Relaxed structures from a DFT study of interstitial Si at the 90° Shockley partial in Si (Fd-3m)

They can include metastable forms and reference structures, such as a clean host or a free molecule. Learned potentials proposed many of the starting structures, and made any amorphous part.

The defect in the dipole's cell (Si577, charge +1, net moment 1 μB), relaxed in r2SCAN:
577
Lattice="18.8602 -18.9094 0.0129 21.0645 18.9094 -0.0214 0 0 15.3992" pbc="T T T"
Si 19.643 -16.15 0.02
Si 21.83 -15.344 0.021
Si 15.053 -13.023 0.011
Si 21.739 -12.987 0.013
Si 17.278 -12.218 0.015
Si 23.924 -12.154 0.01
Si 10.542 -9.886 0.016
Si 17.255 -9.852 0.011
Si 23.903 -9.811 0.004
Si 19.483 -9.06 0.009
Si 19.517 -6.7 0.009
Si 8.263 -5.886 0.01
Si 15.067 -5.908 0.004
Si 21.746 -5.905 0.005
Si 34.875 -3.69 0.026
Si 8.191 -3.512 0
Si 15.167 -3.54 0.004
Si 21.851 -3.549 0.006
Si 3.693 -2.755 0.021
Si 17.44 -2.765 0.004
Si 24.084 -2.749 0
Si 17.729 -0.415 0.012
Si 24.318 -0.398 0.01
Si 36.76 -0.425 -0.006
Si 1.104 0.399 0.034
Si 19.965 0.393 -0.002
Si 33.981 2.649 -0.008
Si 20.244 2.742 0.007
Si 26.93 2.739 0.012
Si 7.338 2.793 0.002
Si 13.736 2.891 0.015
Si 29.241 3.445 0.042
Si 22.489 3.546 0.01
Si 36.197 3.52 -0.005
Si 15.945 3.599 0.005
Si 29.328 5.837 0.029
Si 16.011 5.933 0.003
Si 22.606 5.904 0.005
Si 31.587 6.612 0.004
Si 18.222 6.7 0
Si 24.847 6.686 0.011
Si 18.253 9.044 0.001
Si 24.888 9.051 0.004
Si 13.85 9.828 0.016
Si 20.458 9.843 -0.003
Si 27.123 9.833 0.011
Si 13.836 12.164 0.035
Si 20.434 12.198 -0.004
Si 27.105 12.207 0
Si 16.049 12.895 0.009
Si 22.64 12.994 -0.004
Si 22.553 15.352 -0.004
Si 18.149 16.121 0.003
Si 3.365 -0.396 0.084
Si 7.633 0.429 0.073
Si 13.341 0.609 0.264
Si 11.13 0.616 1.258
Si 31.493 -0.238 1.436
Si 11.722 -3.431 1.806
Si 10.57 2.868 1.759
Si 16.32 -16.15 1.939
Si 18.522 -15.345 1.943
Si 18.42 -12.99 1.937
Si 25.026 -12.95 1.92
Si 13.897 -12.27 1.939
Si 20.628 -12.198 1.935
Si 13.89 -9.875 1.929
Si 20.597 -9.843 1.931
Si 27.193 -9.802 1.899
Si 16.131 -9.072 1.939
Si 29.413 -9.073 1.914
Si 9.429 -9.049 1.941
Si 22.806 -9.042 1.93
Si 16.165 -6.695 1.94
Si 22.836 -6.692 1.928
Si 29.412 -6.746 1.916
Si 9.438 -6.643 1.929
Si 18.413 -5.915 1.936
Si 25.053 -5.911 1.916
Si 11.689 -5.832 1.869
Si 18.515 -3.552 1.94
Si 25.145 -3.561 1.917
Si 4.844 -3.531 1.95
Si 20.765 -2.758 1.931
Si 27.372 -2.808 1.932
Si 14.057 -2.709 1.908
Si 33.697 -0.562 1.949
Si 27.551 -0.457 1.906
Si 20.991 -0.403 1.941
Si 23.234 0.405 1.923
Si 37.762 0.407 1.931
Si 16.956 2.746 1.933
Si 4.077 2.765 1.936
Si 23.576 2.75 1.939
Si 32.76 3.352 1.935
Si 19.18 3.539 1.934
Si 6.228 3.615 1.905
Si 12.704 3.728 1.918
Si 32.72 5.78 1.923
Si 19.291 5.893 1.927
Si 25.962 5.892 1.939
Si 12.729 6.036 1.924
Si 14.945 6.732 1.926
Si 21.512 6.697 1.928
Si 8.344 6.781 1.857
Si 28.259 9.039 1.937
Si 14.956 9.059 1.93
Si 21.556 9.055 1.925
Si 17.163 9.82 1.931
Si 23.778 9.851 1.926
Si 17.145 12.156 1.938
Si 23.762 12.214 1.924
Si 19.328 12.979 1.924
Si 25.984 13.013 1.925
Si 19.248 15.33 1.927
Si 21.425 16.143 1.923
Si 21.121 18.503 1.933
Si 31.589 -5.923 1.966
Si 31.578 -3.555 2.016
Si 33.801 -2.907 1.954
Si 7.066 -2.704 1.958
Si 14.521 -0.379 2.008
Si 4.489 0.419 2.006
Si 16.738 0.392 1.96
Si 30.388 2.647 1.99
Si 25.858 3.524 1.956
Si 28.226 6.644 1.961
Si 6.799 -0.337 2.11
Si 29.658 0.387 2.555
Si 11.23 -0.344 3.463
Si 9.463 3.689 3.694
Si 26.09 -9.064 3.833
Si 12.777 -9.04 3.847
Si 26.094 -6.737 3.844
Si 12.794 -6.639 3.824
Si 28.31 -6.032 3.843
Si 21.851 -3.552 3.85
Si 24.079 -2.762 3.844
Si 10.663 -2.653 3.754
Si 24.275 -0.407 3.843
Si 26.502 0.357 3.826
Si 13.675 2.779 3.825
Si 36.243 3.551 3.846
Si 15.988 5.894 3.847
Si 9.447 6.015 3.76
Si 11.64 6.779 3.843
Si 18.245 9.02 3.85
Si 11.639 9.101 3.844
Si 24.904 9.075 3.849
Si 13.853 9.837 3.843
Si 20.448 9.833 3.849
Si 27.144 9.873 3.85
Si 13.843 12.171 3.85
Si 20.429 12.188 3.848
Si 27.149 12.261 3.845
Si 22.631 12.988 3.847
Si 22.541 15.344 3.848
Si 19.646 -16.144 3.873
Si 21.832 -15.34 3.872
Si 15.079 -12.999 3.863
Si 21.733 -12.99 3.862
Si 17.3 -12.207 3.864
Si 23.925 -12.191 3.856
Si 10.548 -9.877 3.86
Si 17.267 -9.845 3.86
Si 23.891 -9.848 3.852
Si 19.492 -9.059 3.857
Si 19.524 -6.701 3.856
Si 15.055 -5.878 3.864
Si 21.749 -5.906 3.853
Si 8.327 -5.805 3.863
Si 28.329 -3.725 3.857
Si 34.865 -3.634 3.894
Si 15.127 -3.501 3.87
Si 8.317 -3.389 3.855
Si 3.672 -2.76 3.867
Si 17.419 -2.752 3.868
Si 3.35 -0.4 3.878
Si 17.695 -0.401 3.931
Si 36.753 -0.41 3.868
Si 1.121 0.409 3.864
Si 13.425 0.421 3.902
Si 19.953 0.394 3.893
Si 34.532 0.403 3.876
Si 20.247 2.743 3.86
Si 26.972 2.694 3.88
Si 34.028 2.728 3.858
Si 7.29 2.897 3.858
Si 15.892 3.544 3.852
Si 22.49 3.55 3.858
Si 29.351 5.824 3.897
Si 22.612 5.912 3.852
Si 31.608 6.626 3.854
Si 18.204 6.673 3.851
Si 24.853 6.704 3.854
Si 16.042 12.937 3.858
Si 18.153 16.135 3.854
Si 30.451 -2.83 3.995
Si 29.321 3.416 3.962
Si 7.703 0.607 4.127
Si 29.834 -0.624 4.668
Si 9.906 0.609 5.125
Si 27.634 -0.615 5.617
Si 10.439 2.854 5.626
Si 11.712 -3.44 5.739
Si 33.497 -0.444 5.746
Si 8.353 6.751 5.711
Si 16.318 -16.151 5.806
Si 18.521 -15.351 5.803
Si 18.418 -12.994 5.796
Si 25.019 -12.942 5.796
Si 13.948 -12.204 5.788
Si 20.625 -12.206 5.791
Si 20.588 -9.852 5.787
Si 13.919 -9.83 5.773
Si 27.193 -9.825 5.754
Si 9.43 -9.051 5.786
Si 22.796 -9.06 5.779
Si 29.4 -9.064 5.782
Si 16.154 -9.05 5.784
Si 16.184 -6.683 5.779
Si 22.815 -6.716 5.781
Si 29.403 -6.742 5.786
Si 9.437 -6.649 5.785
Si 31.613 -6.011 5.797
Si 18.429 -5.909 5.782
Si 25.025 -5.947 5.772
Si 11.684 -5.838 5.764
Si 31.598 -3.691 5.829
Si 18.534 -3.551 5.78
Si 25.077 -3.614 5.78
Si 4.829 -3.543 5.783
Si 27.283 -2.907 5.769
Si 20.785 -2.755 5.78
Si 33.731 -2.812 5.776
Si 7.038 -2.706 5.773
Si 14.018 -2.702 5.819
Si 21.046 -0.405 5.795
Si 4.32 0.41 5.836
Si 23.279 0.406 5.783
Si 37.795 0.411 5.791
Si 16.938 2.74 5.781
Si 4.074 2.774 5.789
Si 23.581 2.755 5.779
Si 19.169 3.531 5.779
Si 25.855 3.534 5.777
Si 32.873 3.524 5.798
Si 6.231 3.632 5.803
Si 12.651 3.586 5.751
Si 12.696 5.933 5.755
Si 19.287 5.886 5.775
Si 25.96 5.901 5.775
Si 32.79 5.892 5.779
Si 14.91 6.692 5.763
Si 21.508 6.692 5.774
Si 28.215 6.675 5.787
Si 14.938 9.032 5.761
Si 21.554 9.05 5.772
Si 28.254 9.059 5.773
Si 17.15 9.802 5.769
Si 23.775 9.845 5.772
Si 17.141 12.141 5.768
Si 23.757 12.207 5.77
Si 19.324 12.976 5.772
Si 25.976 13.005 5.767
Si 19.252 15.332 5.776
Si 21.433 16.145 5.777
Si 21.17 18.512 5.789
Si 6.529 -0.372 5.889
Si 16.571 0.399 5.853
Si 30.648 2.698 5.864
Si 14.253 -0.34 5.95
Si 31.323 0.404 6.073
Si 9.814 -0.375 7.309
Si 10.414 -2.683 7.597
Si 26.707 0.354 7.596
Si 9.459 3.678 7.586
Si 9.437 6.001 7.638
Si 19.641 -16.15 7.736
Si 21.828 -15.346 7.729
Si 15.07 -13.002 7.721
Si 21.736 -12.989 7.719
Si 17.292 -12.206 7.722
Si 23.921 -12.159 7.714
Si 10.549 -9.864 7.716
Si 17.262 -9.841 7.716
Si 23.898 -9.818 7.708
Si 12.786 -9.056 7.7
Si 19.489 -9.055 7.713
Si 26.106 -9.036 7.681
Si 12.817 -6.671 7.677
Si 19.521 -6.694 7.713
Si 26.131 -6.697 7.695
Si 8.264 -5.884 7.709
Si 15.073 -5.901 7.707
Si 21.75 -5.903 7.709
Si 28.346 -5.936 7.71
Si 34.845 -3.651 7.67
Si 28.398 -3.593 7.711
Si 8.193 -3.511 7.7
Si 15.17 -3.535 7.706
Si 21.852 -3.544 7.713
Si 3.696 -2.754 7.727
Si 17.445 -2.761 7.707
Si 24.085 -2.75 7.705
Si 17.732 -0.412 7.717
Si 24.408 -0.403 7.661
Si 36.739 -0.42 7.696
Si 19.971 0.392 7.705
Si 34.523 0.356 7.676
Si 20.243 2.742 7.704
Si 27 2.712 7.665
Si 34.017 2.696 7.726
Si 7.336 2.792 7.703
Si 13.733 2.891 7.713
Si 22.486 3.547 7.699
Si 29.311 3.468 7.697
Si 36.227 3.542 7.718
Si 15.941 3.599 7.7
Si 16.009 5.933 7.692
Si 22.604 5.905 7.699
Si 29.349 5.857 7.692
Si 31.606 6.646 7.698
Si 11.64 6.744 7.677
Si 18.221 6.697 7.697
Si 24.844 6.691 7.696
Si 18.255 9.038 7.693
Si 11.64 9.068 7.682
Si 24.887 9.056 7.697
Si 13.858 9.796 7.691
Si 20.457 9.844 7.696
Si 27.12 9.846 7.696
Si 13.852 12.12 7.695
Si 20.436 12.198 7.697
Si 27.104 12.216 7.693
Si 16.039 12.922 7.678
Si 22.641 12.996 7.698
Si 22.557 15.353 7.701
Si 18.133 16.126 7.687
Si 30.62 -2.882 7.784
Si 3.368 -0.396 7.807
Si 1.109 0.4 7.778
Si 7.633 0.429 7.776
Si 13.339 0.608 7.964
Si 31.19 -0.628 8.165
Si 11.129 0.615 8.957
Si 33.298 -0.646 9.402
Si 11.723 -3.428 9.507
Si 10.57 2.866 9.459
Si 18.413 -12.997 9.647
Si 25.022 -12.956 9.624
Si 13.89 -12.265 9.643
Si 20.623 -12.201 9.642
Si 13.891 -9.871 9.633
Si 20.596 -9.844 9.636
Si 27.185 -9.816 9.604
Si 16.131 -9.07 9.642
Si 29.399 -9.09 9.622
Si 9.429 -9.043 9.641
Si 22.806 -9.039 9.634
Si 29.4 -6.768 9.627
Si 16.168 -6.693 9.644
Si 22.841 -6.688 9.632
Si 9.438 -6.639 9.631
Si 18.415 -5.912 9.64
Si 25.058 -5.9 9.621
Si 11.69 -5.828 9.571
Si 18.52 -3.548 9.644
Si 25.156 -3.548 9.627
Si 33.778 -2.929 9.607
Si 20.772 -2.753 9.636
Si 27.378 -2.771 9.635
Si 14.058 -2.706 9.609
Si 21.036 -0.401 9.63
Si 27.611 -0.42 9.605
Si 23.304 0.399 9.591
Si 4.078 2.762 9.641
Si 16.955 2.753 9.632
Si 23.589 2.75 9.612
Si 32.719 3.376 9.629
Si 19.181 3.541 9.631
Si 25.867 3.522 9.594
Si 6.227 3.611 9.608
Si 12.704 3.726 9.618
Si 32.714 5.794 9.622
Si 19.29 5.895 9.625
Si 25.965 5.894 9.609
Si 12.729 6.032 9.622
Si 14.948 6.72 9.62
Si 21.512 6.696 9.625
Si 28.219 6.676 9.615
Si 8.339 6.77 9.561
Si 14.962 9.041 9.616
Si 21.555 9.054 9.624
Si 28.254 9.06 9.616
Si 17.162 9.818 9.614
Si 23.778 9.848 9.623
Si 17.142 12.154 9.605
Si 23.762 12.211 9.624
Si 19.322 12.979 9.619
Si 25.985 13.009 9.626
Si 19.236 15.331 9.613
Si 21.415 16.141 9.621
Si 16.305 -16.166 9.664
Si 18.51 -15.354 9.659
Si 31.618 -6.088 9.65
Si 31.635 -3.787 9.668
Si 4.845 -3.535 9.653
Si 7.067 -2.707 9.66
Si 14.523 -0.377 9.709
Si 4.498 0.417 9.718
Si 16.738 0.398 9.661
Si 29.819 0.385 9.672
Si 37.677 0.382 9.669
Si 30.361 2.694 9.664
Si 21.068 18.496 9.656
Si 6.806 -0.34 9.815
Si 11.231 -0.345 11.164
Si 9.464 3.682 11.395
Si 12.771 -9.043 11.548
Si 26.104 -9.039 11.535
Si 26.125 -6.7 11.545
Si 12.792 -6.641 11.526
Si 28.34 -5.956 11.549
Si 34.878 -3.684 11.531
Si 10.663 -2.653 11.455
Si 24.093 -2.742 11.547
Si 30.753 -0.568 11.528
Si 24.325 -0.389 11.538
Si 36.51 -0.446 11.542
Si 34.111 0.246 11.493
Si 26.556 0.414 11.518
Si 13.678 2.78 11.525
Si 26.932 2.754 11.549
Si 22.502 3.545 11.544
Si 22.616 5.907 11.546
Si 9.446 6.006 11.46
Si 31.589 6.623 11.549
Si 18.204 6.679 11.55
Si 24.86 6.694 11.541
Si 11.638 6.766 11.544
Si 18.241 9.027 11.545
Si 11.638 9.084 11.545
Si 24.905 9.067 11.544
Si 13.867 9.774 11.548
Si 20.447 9.832 11.549
Si 27.145 9.864 11.549
Si 13.868 12.086 11.549
Si 20.423 12.187 11.545
Si 27.149 12.254 11.546
Si 16.047 12.897 11.535
Si 22.628 12.983 11.547
Si 22.532 15.338 11.544
Si 18.138 16.131 11.538
Si 19.648 -16.148 11.576
Si 21.833 -15.338 11.574
Si 15.035 -13.052 11.565
Si 21.737 -12.985 11.564
Si 17.265 -12.237 11.568
Si 23.93 -12.181 11.557
Si 10.544 -9.879 11.564
Si 17.252 -9.868 11.562
Si 23.903 -9.832 11.554
Si 19.481 -9.069 11.56
Si 19.523 -6.707 11.558
Si 15.053 -5.879 11.565
Si 21.75 -5.902 11.555
Si 8.326 -5.808 11.565
Si 28.409 -3.618 11.551
Si 15.126 -3.501 11.571
Si 21.861 -3.546 11.554
Si 8.318 -3.392 11.557
Si 30.623 -2.9 11.576
Si 3.665 -2.767 11.567
Si 17.418 -2.749 11.567
Si 3.341 -0.407 11.577
Si 17.707 -0.398 11.623
Si 1.108 0.403 11.561
Si 13.426 0.422 11.601
Si 19.973 0.394 11.577
Si 33.914 2.631 11.551
Si 20.255 2.744 11.554
Si 7.293 2.892 11.559
Si 15.894 3.549 11.554
Si 29.226 3.528 11.566
Si 36.158 3.483 11.552
Si 15.988 5.901 11.552
Si 29.316 5.891 11.556
Si 7.712 0.604 11.828
Si 9.911 0.608 12.828
Si 10.443 2.853 13.328
Si 11.711 -3.442 13.44
Si 27.569 -0.424 13.447
Si 29.765 0.407 13.359
Si 37.7 0.379 13.423
Si 8.352 6.748 13.409
Si 16.293 -16.174 13.488
Si 18.502 -15.362 13.496
Si 18.41 -13.003 13.491
Si 25.02 -12.943 13.494
Si 13.882 -12.275 13.485
Si 20.621 -12.204 13.489
Si 13.886 -9.88 13.47
Si 20.594 -9.846 13.485
Si 27.192 -9.83 13.451
Si 9.426 -9.057 13.49
Si 16.128 -9.08 13.482
Si 29.395 -9.072 13.477
Si 22.806 -9.041 13.477
Si 29.398 -6.752 13.476
Si 9.435 -6.654 13.487
Si 16.17 -6.705 13.477
Si 22.839 -6.689 13.479
Si 31.621 -6.09 13.479
Si 18.417 -5.92 13.479
Si 25.056 -5.894 13.468
Si 11.681 -5.84 13.464
Si 31.666 -3.791 13.472
Si 4.828 -3.551 13.482
Si 18.528 -3.559 13.478
Si 25.149 -3.544 13.473
Si 33.822 -2.976 13.479
Si 20.779 -2.757 13.477
Si 27.373 -2.774 13.463
Si 7.036 -2.71 13.472
Si 14.017 -2.702 13.519
Si 21.048 -0.406 13.488
Si 4.327 0.409 13.524
Si 16.576 0.401 13.547
Si 23.282 0.408 13.474
Si 16.943 2.743 13.482
Si 30.344 2.697 13.481
Si 4.079 2.772 13.485
Si 23.572 2.758 13.481
Si 32.709 3.357 13.482
Si 19.177 3.533 13.476
Si 25.836 3.547 13.48
Si 6.234 3.632 13.501
Si 12.655 3.584 13.453
Si 32.706 5.78 13.476
Si 12.7 5.929 13.457
Si 19.289 5.891 13.474
Si 25.952 5.908 13.479
Si 14.913 6.691 13.479
Si 21.514 6.687 13.473
Si 28.211 6.669 13.496
Si 14.939 9.03 13.489
Si 21.555 9.047 13.471
Si 28.25 9.052 13.483
Si 17.15 9.801 13.473
Si 23.778 9.836 13.472
Si 17.136 12.14 13.47
Si 23.756 12.199 13.468
Si 19.319 12.975 13.471
Si 25.976 12.995 13.469
Si 19.236 15.329 13.468
Si 21.419 16.141 13.471
Si 21.112 18.503 13.456
Si 33.392 -0.688 13.571
Si 6.534 -0.375 13.584
Si 14.256 -0.339 13.648
Si 31.276 -0.68 14.649
Si 9.815 -0.375 15.01
Si 10.413 -2.684 15.296
Si 9.461 3.68 15.286
Si 9.439 6.004 15.337
Si 12.777 -9.071 15.397
Si 26.111 -9.027 15.375
Si 12.812 -6.682 15.373
Si 26.139 -6.684 15.387
Si 28.355 -5.921 15.396
Si 28.419 -3.572 15.389
Si 30.647 -2.87 15.362
Si 34.537 0.323 15.356
Si 26.563 0.402 15.381
Si 11.643 6.745 15.376
Si 11.643 9.07 15.379
